Relaxed surfaces of WCFe3 (P4/mmm)

Miller indices refer to the conventional cell with roughly a = 3.0 Å, c = 6.5 Å. A slab's termination, or an adsorbate's site, needn't be the most stable one. Unless it was free, the lattice is the bulk crystal's, which may come from another functional.

A (001) slab (2 C, 6 Fe and 2 W atoms, net moment 0.5 μB), relaxed in r2SCAN with the first 4 atoms held:
10
Lattice="3.0118 0 0 0 3.0118 0 0 0 25.515" pbc="T T F"
W 0 0 11.798
C 1.506 1.506 11.798
Fe 1.506 1.506 13.717
Fe 0 0 14.972
Fe 1.506 1.506 7.369
Fe 0 0 8.604
Fe 1.506 1.506 9.885
Fe 1.506 1.506 16.264
W 0 0 17.962
C 1.506 1.506 18.308
